Relaxed crystal structures

ScHf3C4 (Cmmm), relaxed in r2SCAN:
{"group": "Cmmm", "cell": {"a": 6.57, "b": 9.288, "c": 3.283}, "sites": [["Hf", "2a", 0, 0, 0], ["Hf", "4f", 0.25, 0.25, 0.5], ["Sc", "2b", 0.5, 0, 0], ["C", "4h", 0.2453, 0, 0.5], ["C", "4i", 0, 0.2481, 0]]}

LuHf3C4 (Cmmm), relaxed in r2SCAN:
{"group": "Cmmm", "cell": {"a": 6.637, "b": 9.38, "c": 3.311}, "sites": [["Hf", "2a", 0, 0, 0], ["Hf", "4f", 0.25, 0.25, 0.5], ["Lu", "2b", 0.5, 0, 0], ["C", "4h", 0.2412, 0, 0.5], ["C", "4i", 0, 0.2461, 0]]}

HfTa3C4 (P-3m1), relaxed in r2SCAN:
{"group": "P-3m1", "cell": {"a": 3.153, "c": 10.587}, "sites": [["Hf", "1a", 0, 0, 0], ["Ta", "1b", 0, 0, 0.5], ["Ta", "2d", "1/3", "2/3", 0.7472], ["C", "2d", "1/3", "2/3", 0.1289], ["C", "2d", "1/3", "2/3", 0.3813]]}

HfNb3C4 (P-3m1), relaxed in PBEsol:
{"group": "P-3m1", "cell": {"a": 3.144, "c": 10.53}, "sites": [["Hf", "1a", 0, 0, 0], ["Nb", "1b", 0, 0, 0.5], ["Nb", "2d", "1/3", "2/3", 0.7467], ["C", "2d", "1/3", "2/3", 0.1286], ["C", "2d", "1/3", "2/3", 0.3798]]}

HfNb3C4 (P-3m1), relaxed in r2SCAN:
{"group": "P-3m1", "cell": {"a": 3.166, "c": 10.609}, "sites": [["Hf", "1a", 0, 0, 0], ["Nb", "1b", 0, 0, 0.5], ["Nb", "2d", "1/3", "2/3", 0.7469], ["C", "2d", "1/3", "2/3", 0.128], ["C", "2d", "1/3", "2/3", 0.3804]]}

ScTi3C4 (Cmmm), relaxed in r2SCAN:
{"group": "Cmmm", "cell": {"a": 6.242, "b": 8.811, "c": 3.111}, "sites": [["Ti", "2a", 0, 0, 0], ["Ti", "4f", 0.25, 0.25, 0.5], ["Sc", "2b", 0.5, 0, 0], ["C", "4h", 0.2379, 0, 0.5], ["C", "4i", 0, 0.2447, 0]]}
